Relaxed surfaces of Ba4ThMn3P8O32 (C2/m)

Miller indices refer to the conventional cell with roughly a = 16.6 Å, b = 10.5 Å, c = 7.8 Å, beta = 94.5°. A slab's termination, or an adsorbate's site, needn't be the most stable one. Unless it was free, the lattice is the bulk crystal's, which may come from another functional.

A (100) slab (8 Ba, 6 Mn, 64 O, 16 P and 2 Th atoms, net moment 8 μB), relaxed in r2SCAN+U with the first 49 atoms held:
96
Lattice="7.9059 0 0 0 10.4094 0 0 0 32.5017" pbc="T T F"
O 3.907 2.665 12.313
O 2.927 5.205 12.253
O 3.907 7.745 12.313
O 0.572 0 12.675
O 0.466 5.205 12.933
P 2.026 0 13.08
P 1.922 5.205 13.379
O 2.26 1.272 13.968
O 2.26 9.138 13.968
O 5.05 1.302 14.193
Mn 3.615 2.602 14.192
Ba 7.568 2.602 14.192
O 2.18 3.903 14.191
O 2.18 6.506 14.191
Mn 3.615 7.807 14.192
Ba 7.568 7.807 14.192
O 5.05 9.108 14.193
O 4.97 3.933 14.416
O 4.97 6.477 14.416
P 5.308 0 15.004
P 5.204 5.205 15.303
O 6.763 0 15.451
O 6.657 5.205 15.708
O 4.303 0 16.13
O 3.323 2.54 16.07
O 3.323 7.87 16.07
O 4.174 5.205 16.431
O 0.795 2.955 16.61
O 0.795 7.454 16.61
P 2.206 2.755 17.113
P 2.206 7.655 17.113
O 2.201 1.485 18.015
O 2.201 8.924 18.015
O 2.569 3.922 18.072
O 2.569 6.487 18.072
Ba 0 0 18.277
Th 3.953 0 18.277
Ba 0 5.205 18.277
Mn 3.953 5.205 18.277
O 5.705 1.485 18.539
O 5.337 3.922 18.482
O 5.337 6.487 18.482
O 5.705 8.924 18.539
P 5.7 2.755 19.441
P 5.7 7.655 19.441
O 7.111 2.955 19.944
O 7.111 7.454 19.944
O 3.732 5.205 20.123
O 3.603 0 20.424
O 2.424 3.418 8.475
O 2.419 6.992 8.475
O 0.074 2.313 8.833
O 0.071 8.096 8.839
P 1.437 2.654 9.363
P 1.436 7.758 9.366
O 2.031 1.254 9.822
O 2.033 9.158 9.82
Th 3.013 5.206 9.966
Ba 7.324 0.002 10.131
Mn 3.318 0.002 10.265
O 4.701 1.278 10.329
O 4.844 3.771 10.312
O 4.842 6.643 10.309
O 4.703 9.137 10.332
O 1.329 3.599 10.604
O 1.333 6.815 10.609
Ba 7.092 5.209 10.656
P 4.985 2.536 11.229
P 4.985 7.876 11.229
O 6.41 2.458 11.733
O 6.41 7.951 11.733
O 3.142 0.003 12.027
O 4.626 2.57 20.474
O 4.623 7.834 20.472
O 1.232 5.234 20.797
O 1.13 0.007 20.998
P 2.68 5.209 21.241
P 2.556 -0.001 21.543
O 2.838 3.93 22.145
O 2.88 6.456 22.178
Ba 0.295 2.666 22.268
Ba 0.3 7.729 22.262
O 2.757 1.277 22.422
Mn 4.184 2.605 22.384
Mn 4.197 7.815 22.388
O 2.747 9.122 22.412
O 5.525 1.304 22.831
O 5.514 9.163 22.764
O 5.492 3.958 22.863
O 5.551 6.516 22.897
P 6.004 0.007 23.505
O 7.534 0.003 23.501
P 6.046 5.215 23.536
O 7.575 5.192 23.45
O 5.694 10.385 25.01
O 5.826 5.189 25.067

A (11-1) slab (8 Ba, 6 Mn, 64 O, 16 P and 2 Th atoms, net moment 6 μB), relaxed in r2SCAN+U with the first 40 atoms held:
96
Lattice="9.711 0 0 3.5814 11.545 0 0 0 27.675" pbc="T T F"
O 4.995 7.05 11.952
O 5.639 10.17 12.117
O 9.51 7.253 12.166
O 10.306 9.974 12.191
P 6.434 6.673 12.413
Ba 2.066 3.212 12.505
Ba 6.921 3.212 12.505
P 10.908 6.645 12.473
Th 3.857 8.984 12.505
Mn 8.712 8.984 12.505
P 6.516 11.324 12.537
P 10.99 11.296 12.598
O 7.118 7.995 12.82
O 7.914 10.716 12.845
O 11.786 7.799 12.893
O 12.429 10.919 13.059
O 6.779 0.564 13.705
O 10.905 5.646 13.666
O 6.228 5.759 13.653
O 2.458 0.522 13.778
O 9.475 3.084 13.897
O 4.673 2.873 14.234
O 9.142 8.941 14.368
O 4.31 9.086 14.77
O 7.602 4.176 15.131
O 8.184 6.74 15.11
O 3.318 6.839 15.118
P 9.061 3.649 15.236
O 2.787 4.174 15.175
Ba 0 0 15.504
Ba 4.855 0 15.504
P 4.231 3.634 15.46
Mn 1.791 5.773 15.504
Mn 6.646 5.773 15.504
P 9.061 7.911 15.548
O 10.506 7.371 15.833
P 4.232 7.896 15.772
O 9.975 4.706 15.89
O 5.109 4.805 15.898
O 5.69 7.369 15.877
O 3.817 9.266 7.847
O 8.694 8.975 8.357
O 4.853 3.997 8.517
O 9.699 4.104 8.812
O 11.805 10.766 8.903
O 3.84 1.755 9.007
P 3.498 10.079 9.048
O 8.673 1.818 9.057
O 6.972 10.627 9.211
P 8.38 9.991 9.413
O 4.477 11.233 9.399
Mn 7.296 0.689 9.545
P 4.78 2.886 9.55
Mn 2.465 0.666 9.596
Ba 3.947 6.056 9.646
Ba 8.976 6.501 9.572
O 9.338 11.162 9.617
O 1.403 2.249 9.74
P 9.661 2.865 9.682
O 6.184 2.271 9.821
O 3.393 9.129 10.29
O 8.298 9.071 10.711
O 4.282 3.511 10.875
O 9.271 3.193 11.117
O 11.375 5.917 11.212
O 7.073 5.874 11.292
O 7.614 0.685 11.373
O 3 0.822 11.38
O 8.973 2.506 16.3
O 4.131 2.547 16.578
O 8.623 8.656 16.798
O 6.17 11.412 16.949
O 3.82 8.439 17.129
O 11.043 11.289 17.112
O 7.184 5.677 17.287
O 2.281 5.757 17.298
O 5.492 0.94 18.078
O 0.775 0.953 18.254
Mn 4.528 2.568 18.347
P 2.212 0.34 18.359
O 6.176 3.557 18.377
Ba 11.17 8.279 18.367
Ba 6.381 8.432 18.371
P 6.786 0.114 18.453
Th 9.066 2.703 18.575
P 6.743 5.008 18.65
O 10.918 3.932 18.713
P 2.349 4.959 18.66
O 3.685 4.169 18.751
O 3.113 1.534 18.881
O 10.012 10.422 19.237
O 7.684 1.087 19.268
O 8.095 4.657 19.319
O 5.918 6.001 19.394
O 5.835 10.756 19.355
O 2.252 6.045 19.686

A (201) slab (8 Ba, 6 Mn, 64 O, 16 P and 2 Th atoms, net moment 8 μB), relaxed in r2SCAN+U with the first 34 atoms held:
96
Lattice="10.4094 0 0 -5.2047 11.8495 0 0 0 26.4" pbc="T T F"
O -3.922 10.527 11.079
O 3.922 10.527 11.079
P -2.755 11.452 11.524
P 2.755 11.452 11.524
Ba 2.602 3.459 11.885
Ba 7.807 3.459 11.885
Th 0 9.384 11.885
Mn 5.205 9.384 11.885
P -2.755 7.316 12.246
P 2.755 7.316 12.246
O 3.922 8.241 12.691
O 6.487 8.241 12.691
O 2.955 5.947 12.854
O 7.454 5.947 12.854
O -1.485 7.934 12.903
O 1.485 7.934 12.903
O -2.54 11.362 13.049
O 2.54 11.362 13.049
O 0 3.745 13.351
O 5.205 10.497 13.374
O 1.302 1.636 13.622
O 9.108 1.636 13.622
O 5.205 3.845 13.611
O 0 10.611 13.681
O 3.933 1.732 13.839
O 6.477 1.732 13.839
P 0 2.382 14.032
P 5.205 2.513 14.32
Mn 2.602 0.596 14.611
Mn 7.807 0.596 14.611
Ba 0 6.521 14.611
Ba 5.205 6.521 14.611
P 5.205 10.529 14.901
P 0 10.66 15.189
O -0.124 9.146 7.38
O 1.282 7.18 8.043
O -1.262 7.154 8.059
O 5.205 3.179 8.248
O -0.006 3.051 8.399
O 3.968 7.451 8.378
O 6.453 7.482 8.382
P 0.014 7.967 8.368
O 5.19 9.678 8.353
P 5.194 8.266 8.877
Mn -2.698 6.303 9.064
Mn 2.679 6.283 9.059
Ba -0.001 0.275 9.305
Ba 5.196 0.837 9.391
P -0.009 4.141 9.493
P 5.199 4.054 9.484
O 3.913 4.91 9.644
O 6.47 4.936 9.638
O -1.298 4.952 9.566
O 1.271 4.961 9.576
O 0.022 8.46 9.809
O 5.2 8.238 10.435
O -0.008 3.116 10.672
O 5.211 3.073 10.708
O 2.516 7.349 10.762
O -2.506 7.354 10.76
O 2.213 0.962 10.873
O 8.2 0.962 10.874
O -1.459 10.902 10.869
O 1.457 10.906 10.869
O -3.928 11.283 15.383
O 3.928 11.283 15.382
O 0 2.487 15.549
O -1.308 11.384 15.577
O 1.307 11.384 15.578
O 5.205 9.203 15.664
O 5.199 2.475 15.846
O -1.575 4.806 15.853
O 1.573 4.806 15.855
O -0.001 9.319 15.929
O 2.57 1.669 16.107
O 7.838 1.67 16.105
O -2.696 6.972 16.491
O 2.691 6.973 16.495
O 3.95 4.871 16.818
O 6.463 4.867 16.827
P 2.512 5.495 16.886
P 7.898 5.496 16.886
Ba -2.629 9.601 17.063
Ba 2.629 9.601 17.063
Mn 5.203 3.484 17.305
Th 0 3.72 17.45
P 2.718 1.517 17.668
P 7.689 1.517 17.666
O 2.903 0.096 18.113
O 7.515 0.095 18.112
O 3.902 2.469 18.094
O 6.495 2.455 18.093
O -1.784 5.265 18.213
O 1.792 5.257 18.215
O 1.472 2.173 18.266
O 8.93 2.183 18.264

A (31-1) slab (12 Ba, 9 Mn, 96 O, 24 P and 3 Th atoms, net moment 9 μB), relaxed in r2SCAN+U with the first 62 atoms held:
144
Lattice="12.0877 0 0 0.2465 13.069 0 0 0 30.17" pbc="T T F"
O 11.248 1.372 12.387
P 10.24 2.546 12.647
O 1.65 4.396 12.607
O 5.473 8.267 12.566
O 6.241 2.049 12.745
O 0.33 8.639 12.727
P 4.313 9.297 12.709
O 8.862 1.949 12.924
O 3.033 8.474 12.963
O 0.738 12.369 13.342
O 9.991 12.364 13.29
O 3.581 5.849 13.431
P 8.526 11.887 13.368
O 10.836 3.414 13.728
P 2.219 5.266 13.719
O 6.752 5.877 13.781
O 4.73 10.303 13.757
O 7.592 13.054 13.794
O 1.264 6.477 13.924
Ba 1.439 1.841 14.165
Mn 7.482 1.841 14.165
Mn 1.562 8.376 14.165
Ba 7.606 8.376 14.165
O 1.859 10.274 14.407
O 7.619 3.697 14.537
O 8.46 10.874 14.549
O 4.129 0.268 14.602
O 10.481 6.449 14.573
P 0.905 11.485 14.611
O 11.63 10.902 14.9
O 2.385 4.383 14.988
O 5.22 4.387 15.041
P 6.685 4.864 14.962
O 6.103 1.733 15.406
O 12.178 8.277 15.367
O 8.724 1.633 15.585
P 10.898 7.454 15.621
O 2.794 8.112 15.604
P 4.724 1.137 15.683
O 1.474 12.355 15.724
O 9.739 8.484 15.764
O 3.717 2.31 15.943
O 7.275 5.547 16.174
Mn 3.803 4.188 16.293
Ba 9.847 4.188 16.293
Ba 3.926 10.722 16.293
Th 9.97 10.722 16.293
O 0.33 2.829 16.413
O 3.889 6.066 16.644
O 10.201 12.961 16.823
P 2.881 7.239 16.904
O 6.379 9.09 16.863
O 4.812 0.263 16.983
P 8.795 0.922 16.966
O 10.97 6.742 17.001
O 7.515 0.099 17.22
O 1.503 6.642 17.18
O 2.385 3.988 17.546
P 0.92 3.511 17.625
O 5.22 3.993 17.599
O 8.31 10.542 17.687
P 6.948 9.96 17.976
O 2.144 6.212 8.327
O 10.255 0.814 8.429
O 8.532 12.605 8.798
O 1.823 1.037 9.313
O 8.525 7.748 9.256
P 9.193 0.528 9.504
O 2.947 8.283 9.633
P 2.479 6.825 9.707
O 8.445 1.814 9.905
Ba 9.016 10.137 9.984
O 6.559 6.435 10.111
Ba 2.576 3.29 10.235
O 8.88 5.423 10.197
P 8.05 6.793 10.307
Mn 2.687 10.023 10.303
O 2.847 11.887 10.263
Mn 8.541 3.607 10.442
O 3.593 5.988 10.355
O 1.141 6.573 10.383
P 1.752 0.128 10.507
O 5.137 1.794 10.532
O 0.876 9.803 10.46
O 0.541 12.702 10.718
O 9.997 12.862 10.746
O 10.873 8.476 10.853
O 6.724 3.814 10.983
O 10.196 3.406 11.338
O 4.257 10.047 11.35
P 5.674 2.786 11.522
P 11.894 9.394 11.476
O 2.348 0.843 11.74
O 8.248 7.292 11.752
O 11.128 10.694 11.84
Th 5.312 5.991 11.939
O 4.541 3.732 11.974
Mn 11.369 12.582 12.033
Ba 11.146 6.031 12.06
O 7.916 11.221 12.148
Ba 5.156 12.622 12.152
O 9.175 1.985 17.974
O 12.054 4.65 18.043
O 3.492 8.12 17.982
O 11.283 10.362 18.114
O 6.005 11.186 18.161
Mn 6.036 0.028 18.41
Ba 6.345 6.436 18.385
Ba 0.51 12.837 18.435
Mn 0.166 6.497 18.455
O 6.304 1.906 18.605
O 2.95 11.851 18.551
O 8.895 5.179 18.677
O 0.928 2.496 18.841
P 5.433 3.152 18.883
O 0.441 8.341 18.878
O 7.011 9.109 19.276
O 4.094 2.661 19.425
P 11.754 9.589 19.37
O 1.534 6.157 19.681
O 10.93 6.366 19.723
O 4.926 13.06 19.659
O 6.205 4.039 19.836
O 10.092 12.586 19.788
O 7.55 12.936 19.845
P 9.466 5.899 19.906
P 3.56 12.318 19.879
O 8.586 7.222 20.061
Mn 8.73 9.081 20.134
O 0.636 10.464 20.123
O 10.566 9.155 20.236
Ba 8.46 2.745 20.326
O 2.36 0.409 20.427
Ba 2.667 8.855 20.488
P 8.77 12.3 20.514
Th 2.307 2.716 20.627
O 8.518 10.827 20.821
O 3.192 4.809 20.903
O 3.701 11.209 20.88
O 9.318 5.044 21.134
P 1.841 5.589 21.111
O 0.897 4.379 21.409
O 8.826 0.093 21.76
O 1.949 6.732 22.062
